Relaxed surfaces of Ir4Ge5 (P-4c2)

Miller indices refer to the conventional cell with roughly a = 5.6 Å, c = 18.4 Å. A slab's termination, or an adsorbate's site, needn't be the most stable one. Unless it was free, the lattice is the bulk crystal's, which may come from another functional.

A (001) slab with Ge9Ir3 beyond the crystal's formula (34 Ge and 23 Ir atoms), relaxed in r2SCAN:
57
Lattice="5.6435 0 0 0 5.6435 0 0 0 43.9056" pbc="T T F"
Ge 3.773 1.923 8.008
Ge 1.87 3.721 8.008
Ge 1.658 0.883 9.141
Ge 3.986 4.761 9.141
Ir 0 2.822 9.332
Ir 2.822 2.822 10.538
Ge 4.799 1.469 11.123
Ge 0.844 4.174 11.123
Ir 2.822 0 11.324
Ir 0 0 12.846
Ge 1.894 1.751 12.751
Ge 3.749 3.893 12.751
Ir 0 2.822 13.988
Ge 4.447 0.846 14.801
Ir 2.822 2.822 14.81
Ge 1.197 4.797 14.801
Ge 1.157 1.965 16.345
Ge 4.486 3.679 16.345
Ir 2.822 0 16.363
Ir 0 0 17.23
Ge 3.745 1.091 18.387
Ir 0 2.822 18.367
Ge 1.899 4.552 18.387
Ir 2.822 2.822 19.868
Ge 0.827 1.316 20.059
Ge 4.816 4.327 20.059
Ir 2.822 0 20.579
Ir 0 0 21.953
Ge 3.827 1.817 21.953
Ge 1.817 3.827 21.953
Ir 0 2.822 23.327
Ge 1.316 0.827 23.847
Ge 4.327 4.816 23.847
Ir 2.822 2.822 24.037
Ir 2.822 0 25.538
Ge 4.552 1.899 25.519
Ge 1.091 3.745 25.519
Ir 0 0 26.676
Ir 0 2.822 27.542
Ge 1.965 1.157 27.561
Ge 3.679 4.486 27.561
Ge 4.797 1.197 29.104
Ir 2.822 2.822 29.096
Ge 0.846 4.447 29.104
Ir 2.822 0 29.918
Ir 0 0 31.059
Ge 1.751 1.894 31.154
Ge 3.893 3.749 31.154
Ir 0 2.822 32.581
Ge 4.174 0.844 32.783
Ge 1.469 4.799 32.783
Ir 2.822 2.822 33.368
Ir 2.822 0 34.574
Ge 0.883 1.658 34.765
Ge 4.761 3.986 34.765
Ge 3.721 1.87 35.897
Ge 1.923 3.773 35.897

A (001) slab with Ge6Ir beyond the crystal's formula (26 Ge and 17 Ir atoms), relaxed in r2SCAN:
43
Lattice="5.6435 0 0 0 5.6435 0 0 0 36.5484" pbc="T T F"
Ge 0.925 1.86 7.878
Ge 4.719 3.784 7.878
Ge 3.693 1.622 9.029
Ge 1.95 4.021 9.029
Ir 0 0 9.203
Ir 0 2.822 10.321
Ge 1.233 0.848 11.112
Ge 4.411 4.795 11.112
Ir 2.822 2.822 11.162
Ge 4.508 1.957 12.646
Ge 1.136 3.686 12.646
Ir 2.822 0 12.707
Ir 0 0 13.591
Ge 1.905 1.101 14.709
Ir 0 2.822 14.695
Ge 3.738 4.542 14.709
Ir 2.822 2.822 16.193
Ge 4.815 1.297 16.361
Ge 0.829 4.346 16.361
Ir 2.822 0 16.911
Ir 0 0 18.274
Ge 1.816 1.816 18.274
Ge 3.828 3.828 18.274
Ir 0 2.822 19.638
Ge 4.346 0.829 20.187
Ge 1.297 4.815 20.187
Ir 2.822 2.822 20.355
Ge 1.101 1.905 21.84
Ge 4.542 3.738 21.84
Ir 2.822 0 21.853
Ir 0 0 22.957
Ir 0 2.822 23.841
Ge 3.686 1.136 23.903
Ge 1.957 4.508 23.903
Ge 0.848 1.233 25.437
Ir 2.822 2.822 25.387
Ge 4.795 4.411 25.437
Ir 2.822 0 26.227
Ir 0 0 27.345
Ge 4.021 1.95 27.519
Ge 1.622 3.693 27.519
Ge 1.86 0.925 28.671
Ge 3.784 4.719 28.671

A (001) slab with Ge8Ir3 beyond the crystal's formula (28 Ge and 19 Ir atoms), relaxed in r2SCAN:
47
Lattice="5.6435 0 0 0 5.6435 0 0 0 38.0046" pbc="T T F"
Ge 4.533 1.267 7.672
Ge 1.11 4.376 7.672
Ge 1.254 1.898 8.712
Ge 4.39 3.745 8.712
Ir 2.822 0 8.871
Ir 0 0 9.871
Ir 0 2.822 10.804
Ge 3.709 1.134 10.866
Ge 1.935 4.51 10.866
Ir 2.822 2.822 12.354
Ge 0.823 1.271 12.45
Ge 4.82 4.373 12.45
Ir 2.822 0 13.062
Ir 0 0 14.398
Ge 3.834 1.816 14.42
Ge 1.81 3.828 14.42
Ir 0 2.822 15.774
Ge 1.276 0.824 16.331
Ge 4.368 4.819 16.331
Ir 2.822 2.822 16.506
Ir 2.822 0 17.976
Ge 4.536 1.923 17.988
Ge 1.108 3.72 17.988
Ir 0 0 19.002
Ge 1.923 1.108 20.017
Ir 0 2.822 20.029
Ge 3.72 4.536 20.017
Ir 2.822 2.822 21.499
Ge 4.819 1.276 21.673
Ge 0.824 4.368 21.673
Ir 2.822 0 22.23
Ir 0 0 23.607
Ge 1.816 1.81 23.585
Ge 3.828 3.834 23.585
Ir 0 2.822 24.942
Ge 4.373 0.823 25.554
Ge 1.271 4.82 25.554
Ir 2.822 2.822 25.65
Ge 1.134 1.935 27.139
Ge 4.51 3.709 27.139
Ir 2.822 0 27.201
Ir 0 0 28.134
Ir 0 2.822 29.134
Ge 3.745 1.254 29.293
Ge 1.898 4.39 29.293
Ge 1.267 1.11 30.333
Ge 4.376 4.533 30.333

A (001) slab with Ge5Ir beyond the crystal's formula (30 Ge and 21 Ir atoms), relaxed in r2SCAN:
51
Lattice="5.6435 0 0 0 5.6435 0 0 0 39.83" pbc="T T F"
Ge 4.285 1.287 7.499
Ge 1.358 4.357 7.499
Ir 2.822 2.822 8.708
Ge 0.801 1.414 8.825
Ge 4.842 4.229 8.825
Ir 2.822 0 9.191
Ge 3.811 1.756 10.75
Ge 1.832 3.888 10.75
Ir 0 0 10.781
Ir 0 2.822 12.095
Ge 1.262 0.828 12.683
Ge 4.382 4.816 12.683
Ir 2.822 2.822 12.799
Ir 2.822 0 14.313
Ge 4.532 1.925 14.299
Ge 1.111 3.719 14.299
Ir 0 0 15.326
Ge 1.925 1.112 16.344
Ir 0 2.822 16.339
Ge 3.718 4.532 16.344
Ir 2.822 2.822 17.828
Ge 4.816 1.27 17.98
Ge 0.827 4.373 17.98
Ir 2.822 0 18.564
Ir 0 0 19.915
Ge 1.817 1.817 19.915
Ge 3.826 3.826 19.915
Ir 0 2.822 21.266
Ge 4.373 0.827 21.85
Ge 1.27 4.816 21.85
Ir 2.822 2.822 22.002
Ir 2.822 0 23.491
Ge 1.112 1.925 23.486
Ge 4.532 3.718 23.486
Ir 0 0 24.504
Ge 3.719 1.111 25.531
Ir 0 2.822 25.517
Ge 1.925 4.532 25.531
Ir 2.822 2.822 27.031
Ge 0.828 1.262 27.147
Ge 4.816 4.382 27.147
Ir 2.822 0 27.735
Ir 0 0 29.049
Ge 3.888 1.832 29.08
Ge 1.756 3.811 29.08
Ir 0 2.822 30.639
Ge 1.414 0.801 31.005
Ge 4.229 4.842 31.005
Ir 2.822 2.822 31.122
Ge 4.357 1.358 32.331
Ge 1.287 4.285 32.331

A (001) slab with Ge7 beyond the crystal's formula (62 Ge and 44 Ir atoms), relaxed in r2SCAN:
106
Lattice="7.9811 0 0 0 7.9811 0 0 0 43.9056" pbc="T T F"
Ge 5.867 0.497 8.751
Ge 0.516 5.92 9.097
Ge 3.377 6.064 9.104
Ge 7.913 1.89 9.449
Ge 4.094 2.185 9.412
Ir 6.057 6.099 9.512
Ir 7.948 4.021 10.628
Ir 3.974 7.957 10.642
Ge 1.519 0.366 10.781
Ge 2.373 3.565 10.846
Ge 5.443 4.204 10.805
Ir 6.007 1.878 11.325
Ir 2.001 5.983 11.355
Ge 6.227 7.317 11.493
Ge 3.987 1.411 12.746
Ge 7.964 2.542 12.719
Ir 3.965 3.962 12.78
Ge 0.106 5.383 12.77
Ge 3.862 6.526 12.815
Ir 0.07 0.023 12.886
Ir 5.996 5.987 14.044
Ir 2.005 2.007 14.125
Ge 5.529 3.623 14.595
Ge 2.516 4.307 14.708
Ir 4.014 0.001 14.847
Ge 6.576 0.253 14.82
Ir -0.001 3.987 14.832
Ge 1.491 7.706 14.798
Ge 3.44 1.876 16.329
Ir 5.982 2.013 16.341
Ge 0.6 2.176 16.344
Ge 7.402 5.783 16.35
Ge 4.568 6.117 16.325
Ir 2.007 5.974 16.364
Ir 7.978 7.979 17.254
Ir 3.994 4.003 17.448
Ge 5.863 0.565 18.38
Ir 1.998 1.991 18.38
Ge 6.159 3.397 18.377
Ge 1.825 4.58 18.388
Ir 5.994 5.99 18.375
Ge 2.122 7.421 18.386
Ir 0 3.991 19.873
Ir 3.995 7.98 19.856
Ge 3.716 2.529 19.982
Ge 4.265 5.443 19.967
Ge 0.366 1.521 20.08
Ge 7.624 6.465 20.073
Ir 6.005 1.978 20.596
Ir 1.981 6.002 20.602
Ir 0.003 0 21.953
Ge 2.592 0 21.953
Ge 5.399 0 21.953
Ge 1.438 3.991 21.953
Ir 3.992 3.991 21.953
Ge 6.542 3.991 21.953
Ir 1.981 1.979 23.304
Ir 6.005 6.003 23.31
Ge 7.624 1.516 23.832
Ge 0.366 6.46 23.826
Ge 4.265 2.538 23.939
Ge 3.716 5.452 23.924
Ir 3.995 0.001 24.05
Ir 0 3.99 24.033
Ge 2.122 0.56 25.52
Ir 5.994 1.991 25.531
Ge 1.825 3.401 25.518
Ge 6.159 4.584 25.529
Ir 1.998 5.99 25.525
Ge 5.863 7.416 25.526
Ir 3.994 3.978 26.458
Ir 7.978 0.003 26.651
Ir 2.007 2.007 27.542
Ge 4.568 1.864 27.581
Ge 7.402 2.198 27.556
Ge 0.6 5.805 27.562
Ir 5.982 5.968 27.565
Ge 3.44 6.105 27.576
Ge 1.491 0.275 29.108
Ir -0.001 3.994 29.074
Ge 6.576 7.728 29.085
Ir 4.014 7.98 29.058
Ge 2.516 3.674 29.197
Ge 5.529 4.358 29.31
Ir 2.005 5.974 29.781
Ir 5.996 1.994 29.862
Ir 0.07 7.958 31.02
Ge 3.862 1.455 31.091
Ge 0.106 2.598 31.135
Ir 3.965 4.019 31.126
Ge 7.964 5.44 31.186
Ge 3.987 6.57 31.159
Ge 6.227 0.664 32.413
Ir 2.001 1.998 32.551
Ir 6.007 6.103 32.581
Ge 5.443 3.777 33.101
Ge 2.373 4.416 33.059
Ge 1.519 7.615 33.124
Ir 3.974 0.024 33.264
Ir 7.948 3.961 33.278
Ir 6.057 1.882 34.393
Ge 4.094 5.796 34.493
Ge 7.913 6.091 34.457
Ge 3.377 1.918 34.801
Ge 0.516 2.061 34.808
Ge 5.867 7.484 35.155

A (001) slab with Ge10Ir2 beyond the crystal's formula (50 Ge and 34 Ir atoms), relaxed in r2SCAN:
84
Lattice="7.9811 0 0 0 7.9811 0 0 0 36.5484" pbc="T T F"
Ge 2.275 3.031 7.716
Ge 2.117 0.413 8.063
Ge 5.846 7.751 8.128
Ge 7.969 2.521 8.955
Ge 0.056 5.426 8.996
Ge 3.812 6.466 8.964
Ge 4.276 1.624 9.152
Ir 3.927 4.085 9.235
Ir 0.005 7.955 9.228
Ir 5.988 6.001 10.341
Ir 2.008 1.976 10.413
Ge 5.528 3.661 10.956
Ge 2.441 4.333 11.011
Ir 4.009 0.014 11.123
Ge 6.576 0.22 11.201
Ir 7.969 3.985 11.158
Ge 1.463 7.714 11.164
Ge 3.447 1.859 12.641
Ge 4.551 6.127 12.623
Ir 5.98 2.018 12.68
Ge 0.604 2.201 12.659
Ge 7.386 5.768 12.659
Ir 2.005 5.974 12.71
Ir 0.006 7.979 13.535
Ir 3.995 4.001 13.772
Ge 5.873 0.561 14.702
Ir 1.999 1.989 14.694
Ge 6.163 3.4 14.702
Ge 1.824 4.579 14.715
Ir 5.989 5.996 14.69
Ge 2.116 7.427 14.717
Ir -0.001 3.991 16.2
Ir 3.998 7.98 16.181
Ge 3.725 2.533 16.29
Ge 4.257 5.439 16.278
Ge 0.38 1.53 16.414
Ge 7.604 6.452 16.413
Ir 6.01 1.974 16.915
Ir 1.976 6.007 16.921
Ir 0.005 0 18.274
Ge 2.595 0 18.274
Ge 5.399 0 18.274
Ge 1.443 3.991 18.274
Ir 3.992 3.991 18.274
Ge 6.536 3.991 18.274
Ir 1.976 1.974 19.627
Ir 6.01 6.007 19.633
Ge 7.604 1.529 20.136
Ge 0.38 6.451 20.135
Ge 4.257 2.542 20.27
Ir -0.001 3.99 20.349
Ge 3.725 5.448 20.258
Ir 3.998 0.001 20.368
Ge 2.116 0.554 21.831
Ge 1.824 3.402 21.834
Ge 6.163 4.581 21.847
Ge 5.873 7.42 21.846
Ir 5.989 1.985 21.858
Ir 1.999 5.992 21.855
Ir 3.995 3.98 22.776
Ir 0.006 0.002 23.013
Ir 2.005 2.007 23.838
Ge 4.551 1.854 23.925
Ge 7.386 2.213 23.889
Ge 0.604 5.78 23.889
Ir 5.98 5.963 23.868
Ge 3.447 6.122 23.907
Ge 6.576 7.761 25.347
Ge 1.463 0.268 25.385
Ir 7.969 3.996 25.39
Ir 4.009 7.967 25.426
Ge 2.441 3.648 25.538
Ge 5.528 4.321 25.592
Ir 2.008 6.005 26.135
Ir 5.988 1.98 26.208
Ir 0.005 0.026 27.321
Ir 3.927 3.896 27.314
Ge 4.276 6.357 27.397
Ge 3.812 1.515 27.584
Ge 0.056 2.555 27.552
Ge 7.969 5.46 27.593
Ge 5.846 0.23 28.421
Ge 2.117 7.568 28.485
Ge 2.275 4.95 28.832

A (001) slab with Ge8Ir2 beyond the crystal's formula (48 Ge and 34 Ir atoms), relaxed in r2SCAN:
82
Lattice="7.9811 0 0 0 7.9811 0 0 0 36.5484" pbc="T T F"
Ge 6.254 4.206 8.215
Ge 5.718 7.765 8.215
Ge 0.155 5.634 9.01
Ge 3.836 6.338 9.01
Ge 4.072 1.541 9.056
Ge 7.9 2.449 9.056
Ir 7.897 0.097 9.278
Ir 4.075 3.894 9.278
Ir 1.995 1.995 10.383
Ir 5.986 5.986 10.455
Ge 2.423 4.333 10.964
Ge 1.568 7.638 10.964
Ir 7.943 4.003 11.081
Ir 4.028 7.969 11.081
Ge 6.587 0.235 11.239
Ge 5.384 3.756 11.239
Ge 3.407 1.808 12.61
Ge 0.584 2.183 12.61
Ir 5.986 1.995 12.745
Ge 7.44 5.8 12.679
Ir 1.995 5.986 12.672
Ge 4.532 6.172 12.679
Ir 7.975 0.023 13.667
Ir 3.997 3.967 13.667
Ge 5.837 0.572 14.733
Ir 1.995 1.995 14.667
Ge 6.135 3.419 14.733
Ge 1.853 4.562 14.698
Ir 5.986 5.986 14.69
Ge 2.137 7.409 14.698
Ir 3.98 0.003 16.194
Ir 0.01 3.987 16.194
Ge 0.313 1.477 16.322
Ge 3.677 2.514 16.322
Ge 4.315 5.488 16.355
Ge 7.657 6.484 16.355
Ir 5.986 1.995 16.934
Ir 1.995 5.986 16.908
Ge 2.556 0 18.274
Ge 5.403 0 18.274
Ir 7.98 0 18.274
Ge 1.434 3.991 18.274
Ir 3.992 3.991 18.274
Ge 6.568 3.991 18.274
Ir 1.995 1.995 19.641
Ir 5.986 5.986 19.614
Ge 7.657 1.497 20.193
Ge 4.315 2.494 20.193
Ge 3.677 5.467 20.227
Ge 0.313 6.505 20.227
Ir 0.01 3.994 20.354
Ir 3.98 7.978 20.354
Ge 6.135 4.562 21.816
Ge 5.837 7.41 21.816
Ge 2.137 0.572 21.85
Ir 5.986 1.995 21.859
Ge 1.853 3.419 21.85
Ir 1.995 5.986 21.882
Ir 3.997 4.014 22.882
Ir 7.975 7.958 22.882
Ir 5.986 5.986 23.804
Ge 4.532 1.809 23.869
Ir 1.995 1.995 23.877
Ge 7.44 2.181 23.869
Ge 0.584 5.799 23.939
Ge 3.407 6.173 23.939
Ge 5.384 4.225 25.31
Ge 6.587 7.747 25.31
Ir 4.028 0.013 25.468
Ir 7.943 3.978 25.468
Ge 1.568 0.343 25.584
Ge 2.423 3.648 25.584
Ir 5.986 1.995 26.093
Ir 1.995 5.986 26.165
Ir 4.075 4.088 27.27
Ir 7.897 7.884 27.27
Ge 3.836 1.643 27.538
Ge 0.155 2.347 27.538
Ge 7.9 5.532 27.493
Ge 4.072 6.44 27.493
Ge 5.718 0.216 28.333
Ge 6.254 3.775 28.333

A (001) slab with Ge9Ir2 beyond the crystal's formula (54 Ge and 38 Ir atoms), relaxed in r2SCAN:
92
Lattice="7.9811 0 0 0 7.9811 0 0 0 38.0046" pbc="T T F"
Ge 0.085 1.72 7.697
Ge 3.793 2.339 7.799
Ge 4.216 5.748 7.798
Ge 2.165 0.483 8.654
Ge 6.177 4.404 8.727
Ge 1.734 3.636 8.755
Ge 5.778 7.511 8.798
Ir 5.951 1.95 8.875
Ir 2.088 6.091 8.941
Ir 7.954 0.012 9.827
Ir 3.996 3.976 9.993
Ir 1.993 2.012 10.784
Ge 0.544 5.798 10.797
Ir 5.998 5.963 10.791
Ge 4.561 1.788 10.886
Ge 7.42 2.148 10.867
Ge 3.413 6.16 10.909
Ir 0.007 3.988 12.333
Ge 2.531 3.702 12.417
Ge 5.465 4.262 12.422
Ir 4.003 7.97 12.383
Ge 1.497 0.335 12.459
Ge 6.512 7.644 12.452
Ir 6.005 1.973 13.085
Ir 1.982 5.997 13.075
Ge 4.006 1.404 14.444
Ge 0.037 2.549 14.404
Ir 3.998 3.98 14.381
Ge 7.951 5.419 14.4
Ge 3.983 6.553 14.443
Ir 0.008 7.974 14.399
Ir 2.033 2.019 15.776
Ir 5.958 5.943 15.78
Ge 5.543 3.576 16.222
Ge 2.448 4.388 16.216
Ge 6.55 0.236 16.41
Ge 1.443 7.727 16.411
Ir 0.006 3.982 16.497
Ir 3.995 7.97 16.53
Ge 3.448 1.881 17.993
Ir 5.984 1.987 17.97
Ge 0.616 2.184 17.998
Ge 7.376 5.78 17.998
Ir 2.008 5.974 17.968
Ge 4.544 6.079 17.994
Ir 0.006 7.972 18.82
Ir 3.997 3.98 19.178
Ge 5.896 0.532 20.025
Ir 1.991 1.981 20.043
Ge 6.188 3.365 20.007
Ge 1.804 4.594 20.004
Ir 6.002 5.98 20.043
Ge 2.093 7.428 20.025
Ir 0.007 3.98 21.5
Ir 3.995 7.971 21.489
Ge 3.749 2.54 21.593
Ge 4.241 5.418 21.587
Ge 0.421 1.545 21.816
Ge 7.571 6.416 21.817
Ir 6.022 1.952 22.23
Ir 1.97 6.009 22.225
Ge 1.452 4.003 23.588
Ir 3.997 3.981 23.599
Ge 6.546 3.953 23.589
Ir 0.003 7.973 23.644
Ge 2.584 7.963 23.589
Ge 5.401 7.977 23.586
Ir 1.983 1.974 24.928
Ir 6.004 5.982 24.918
Ge 7.667 1.462 25.604
Ge 4.287 2.507 25.563
Ir 0.008 3.987 25.625
Ge 3.704 5.457 25.553
Ge 0.312 6.516 25.608
Ir 3.988 7.973 25.673
Ge 1.824 3.404 27.098
Ge 6.184 4.54 27.118
Ge 5.806 7.397 27.149
Ge 2.194 0.535 27.216
Ir 5.954 1.98 27.232
Ir 2.028 5.978 27.218
Ir 4.002 3.982 28.032
Ir 7.965 7.938 28.134
Ir 1.888 2.078 29.068
Ir 6.034 5.932 29.132
Ge 0.467 5.766 29.198
Ge 4.339 1.714 29.261
Ge 3.576 6.17 29.29
Ge 7.499 2.129 29.36
Ge 5.65 3.77 30.2
Ge 2.225 4.208 30.205
Ge 6.257 0.066 30.31

A (001) slab with Ge6 beyond the crystal's formula (46 Ge and 32 Ir atoms), relaxed in r2SCAN:
78
Lattice="7.9811 0 0 0 7.9811 0 0 0 36.5484" pbc="T T F"
Ge 5.494 7.71 8.547
Ge 0.107 2.425 9.007
Ge 0.13 5.582 9.107
Ir 7.872 0.046 9.322
Ge 4.159 1.822 9.3
Ge 3.687 6.147 9.356
Ir 2.05 2.003 10.45
Ir 5.997 5.939 10.478
Ge 5.594 3.509 10.634
Ge 2.551 4.353 10.8
Ir 0.031 4 11.067
Ge 1.514 7.704 11.097
Ir 4.062 7.953 11.165
Ge 6.598 0.209 11.306
Ge 3.478 1.897 12.64
Ge 0.633 2.224 12.646
Ge 4.571 6.026 12.645
Ir 5.99 2.061 12.678
Ge 7.441 5.709 12.704
Ir 2.031 5.95 12.658
Ir 0.012 0.004 13.499
Ir 4.003 3.982 13.908
Ge 5.898 0.558 14.7
Ir 1.995 1.975 14.694
Ge 6.215 3.388 14.701
Ge 1.805 4.595 14.695
Ir 6.027 5.992 14.706
Ge 2.128 7.426 14.685
Ge 3.773 2.552 16.231
Ir 0.021 3.992 16.204
Ge 4.241 5.418 16.23
Ir 4.012 7.977 16.164
Ge 0.424 1.551 16.47
Ge 7.596 6.432 16.477
Ir 6.036 1.963 16.927
Ir 1.983 6.018 16.922
Ge 2.589 0.028 18.247
Ir 4.009 3.987 18.242
Ge 5.432 7.952 18.249
Ir 0.019 0.003 18.306
Ge 1.441 4.02 18.299
Ge 6.579 3.962 18.301
Ir 2.045 2.027 19.622
Ir 5.974 5.954 19.626
Ge 4.414 2.44 20.078
Ge 3.606 5.539 20.071
Ge 7.764 1.439 20.317
Ge 0.25 6.554 20.318
Ir 4.011 7.98 20.344
Ir 0.021 3.994 20.384
Ge 2.224 0.603 21.848
Ge 1.907 3.432 21.849
Ir 2.036 5.98 21.843
Ir 5.985 2.016 21.854
Ge 6.119 4.546 21.863
Ge 5.795 7.377 21.853
Ir 0.012 0.009 22.64
Ir 4.003 3.986 23.049
Ge 3.45 6.262 23.845
Ge 4.623 1.767 23.902
Ir 2 1.929 23.871
Ge 7.469 2.094 23.909
Ge 0.581 5.946 23.903
Ir 6.021 6.022 23.891
Ge 2.608 3.781 25.243
Ir 0.072 4.018 25.383
Ge 5.504 4.267 25.451
Ir 4.022 7.972 25.481
Ge 6.542 7.619 25.748
Ge 1.604 0.481 25.915
Ir 6.04 1.988 26.099
Ir 2.006 6.033 26.07
Ge 0.169 2.169 27.249
Ir 3.881 3.945 27.226
Ge 7.677 5.825 27.192
Ge 4.12 6.39 27.441
Ge 4.097 1.565 27.541
Ge 1.503 4.262 28.002

A (001) slab with Ge7Ir3 beyond the crystal's formula (32 Ge and 23 Ir atoms), relaxed in r2SCAN:
55
Lattice="5.6435 0 0 0 5.6435 0 0 0 41.8678" pbc="T T F"
Ge 1.56 1.33 7.519
Ge 4.084 4.314 7.519
Ir 0 2.822 8.664
Ge 4.331 0.783 8.93
Ge 1.312 4.861 8.93
Ir 2.822 2.822 9.123
Ir 2.822 0 10.747
Ge 1.139 1.89 10.763
Ge 4.504 3.754 10.763
Ir 0 0 11.884
Ge 3.692 1.139 12.761
Ir 0 2.822 12.756
Ge 1.952 4.504 12.761
Ir 2.822 2.822 14.263
Ge 0.826 1.229 14.366
Ge 4.818 4.415 14.366
Ir 2.822 0 15.009
Ir 0 0 16.339
Ge 3.835 1.823 16.344
Ge 1.809 3.82 16.344
Ir 0 2.822 17.702
Ge 1.278 0.826 18.264
Ge 4.365 4.817 18.264
Ir 2.822 2.822 18.439
Ir 2.822 0 19.908
Ge 4.537 1.923 19.917
Ge 1.107 3.721 19.917
Ir 0 0 20.934
Ge 1.923 1.107 21.951
Ir 0 2.822 21.959
Ge 3.721 4.537 21.951
Ir 2.822 2.822 23.429
Ge 4.817 1.278 23.604
Ge 0.826 4.365 23.604
Ir 2.822 0 24.166
Ir 0 0 25.529
Ge 1.823 1.809 25.524
Ge 3.82 3.835 25.524
Ir 0 2.822 26.858
Ge 4.415 0.826 27.501
Ge 1.229 4.818 27.501
Ir 2.822 2.822 27.605
Ir 2.822 0 29.111
Ge 1.139 1.952 29.107
Ge 4.504 3.692 29.107
Ir 0 0 29.983
Ge 3.754 1.139 31.105
Ir 0 2.822 31.121
Ge 1.89 4.504 31.105
Ir 2.822 2.822 32.745
Ge 0.783 1.312 32.937
Ge 4.861 4.331 32.937
Ir 2.822 0 33.204
Ge 4.314 1.56 34.349
Ge 1.33 4.084 34.349

A (001) slab with Ge7Ir beyond the crystal's formula (32 Ge and 21 Ir atoms), relaxed in r2SCAN:
53
Lattice="5.6435 0 0 0 5.6435 0 0 0 41.8678" pbc="T T F"
Ge 1.938 0.944 8.013
Ge 3.706 4.7 8.013
Ge 4.749 1.139 9.174
Ge 0.894 4.505 9.174
Ir 2.822 2.822 9.313
Ir 2.822 0 10.622
Ge 1.384 1.977 11.024
Ge 4.26 3.666 11.024
Ir 0 0 11.429
Ge 3.827 0.99 12.76
Ir 0 2.822 12.85
Ge 1.816 4.654 12.76
Ir 2.822 2.822 14.169
Ge 0.829 1.458 14.658
Ge 4.815 4.185 14.658
Ir 2.822 0 14.869
Ge 3.765 1.755 16.343
Ge 1.879 3.889 16.343
Ir 0 0 16.396
Ir 0 2.822 17.618
Ge 1.23 0.837 18.349
Ge 4.413 4.806 18.349
Ir 2.822 2.822 18.389
Ir 2.822 0 19.949
Ge 4.508 1.941 19.909
Ge 1.136 3.703 19.909
Ir 0 0 20.934
Ir 0 2.822 21.919
Ge 1.941 1.136 21.959
Ge 3.703 4.508 21.959
Ge 4.806 1.23 23.519
Ir 2.822 2.822 23.479
Ge 0.837 4.413 23.519
Ir 2.822 0 24.25
Ir 0 0 25.472
Ge 1.755 1.879 25.524
Ge 3.889 3.765 25.524
Ir 0 2.822 26.999
Ge 4.185 0.829 27.21
Ge 1.458 4.815 27.21
Ir 2.822 2.822 27.699
Ir 2.822 0 29.018
Ge 0.99 1.816 29.108
Ge 4.654 3.827 29.108
Ir 0 0 30.439
Ge 3.666 1.384 30.844
Ge 1.977 4.26 30.844
Ir 0 2.822 31.246
Ir 2.822 2.822 32.555
Ge 1.139 0.894 32.694
Ge 4.505 4.749 32.694
Ge 4.7 1.938 33.855
Ge 0.944 3.706 33.855

A (001) slab with Ge4Ir beyond the crystal's formula (24 Ge and 17 Ir atoms), relaxed in r2SCAN:
41
Lattice="5.6435 0 0 0 5.6435 0 0 0 34.723" pbc="T T F"
Ge 1.544 1.606 7.559
Ge 4.099 4.037 7.559
Ir 0 0 8.607
Ge 3.597 1.188 9.065
Ir 0 2.822 9.081
Ge 2.047 4.456 9.065
Ir 2.822 2.822 10.736
Ge 0.821 1.271 10.825
Ge 4.822 4.372 10.825
Ir 2.822 0 11.405
Ir 0 0 12.777
Ge 3.831 1.795 12.778
Ge 1.812 3.849 12.778
Ir 0 2.822 14.135
Ge 1.27 0.826 14.703
Ge 4.373 4.817 14.703
Ir 2.822 2.822 14.854
Ir 2.822 0 16.341
Ge 4.535 1.924 16.342
Ge 1.109 3.719 16.342
Ir 0 0 17.361
Ge 1.924 1.109 18.381
Ir 0 2.822 18.382
Ge 3.719 4.535 18.381
Ir 2.822 2.822 19.869
Ge 4.817 1.27 20.02
Ge 0.826 4.373 20.02
Ir 2.822 0 20.588
Ir 0 0 21.946
Ge 1.795 1.812 21.945
Ge 3.849 3.831 21.945
Ir 0 2.822 23.318
Ge 4.372 0.821 23.898
Ge 1.271 4.822 23.898
Ir 2.822 2.822 23.987
Ir 2.822 0 25.642
Ge 1.188 2.047 25.658
Ge 4.456 3.597 25.658
Ir 0 0 26.116
Ge 4.037 1.544 27.164
Ge 1.606 4.099 27.164

A (112) slab with N added as an adsorbate (40 Ge, 32 Ir and 1 N atoms), relaxed in RPBE with the first 39 atoms held:
73
Lattice="8.0854 0 0 0 20.3189 0 0 0 21.9925" pbc="T T F"
Ge 6.004 8.462 6.024
Ge 3.812 1.682 6.488
Ir 3.955 7.262 6.484
Ge 0.041 14.51 6.456
Ge 1.577 7.602 6.616
Ir 5.995 3.075 6.691
Ge 6.139 0.345 6.782
Ir 2.096 13.275 6.834
Ge 4.485 13.581 7.01
Ir 7.976 9.29 7.134
Ir 3.961 19.453 7.19
Ge 7.511 5.117 7.315
Ge 4.589 5.091 7.411
Ir 2.023 5.308 7.548
Ge 1.539 19.532 7.461
Ir 6.149 15.281 7.578
Ge 1.417 11.153 7.817
Ge 4.556 17.133 7.842
Ge 6.509 11.174 7.916
Ir 0.011 1.033 8.021
Ir 3.982 11.307 7.952
Ir 6.064 7.09 8.305
Ir 2.021 17.249 8.305
Ge 1.501 2.982 8.372
Ge 7.499 17.182 8.444
Ge 4.368 8.826 8.49
Ir 4.043 3.008 8.738
Ir 0 13.168 8.738
Ge 1.866 14.78 8.798
Ge 6.585 2.723 8.968
Ge 4.043 0.486 9.21
Ir 2.021 9.158 9.202
Ir 6.064 19.317 9.202
Ge 7.76 8.412 9.446
Ge 2.176 6.513 9.619
Ir 0 5.333 9.746
Ir 4.043 15.493 9.746
Ge 6.219 14.313 9.874
Ge 3.718 12.415 10.047
Ge 0.075 0.007 10.246
Ir 6.103 11.739 10.329
Ir 2.141 1.65 10.374
Ge 2.875 17.747 10.426
Ge 5.885 6.02 10.65
Ir 3.952 7.8 10.798
Ir 0.06 17.873 10.82
Ge 3.576 3.681 11.113
Ge 0.321 12.013 11.077
Ir 6.084 3.5 11.154
Ir 2.129 13.847 11.209
Ge 5.681 17.821 11.242
Ir 4.073 19.689 11.448
Ir 8.031 9.511 11.542
Ge 0.554 3.712 11.597
Ge 2.454 9.722 11.587
Ge 5.468 9.734 11.697
Ge 0.537 15.625 11.757
Ge 5.61 1.209 11.95
Ir 2.126 5.562 11.911
Ir 6.135 15.496 11.972
Ir 8.01 1.439 12.267
Ir 3.946 11.59 12.371
Ge 3.697 15.355 12.367
Ge 0.424 7.227 12.46
Ge 2.193 0.422 12.632
Ir 6.124 7.567 12.591
Ir 2.216 18.07 12.712
Ge 4.073 6.387 13.031
Ir 8.056 13.598 13.009
Ge 8.027 19.283 12.981
Ge 5.727 13.128 13.052
Ge 1.969 12.357 13.51
N 2.903 16.672 13.63
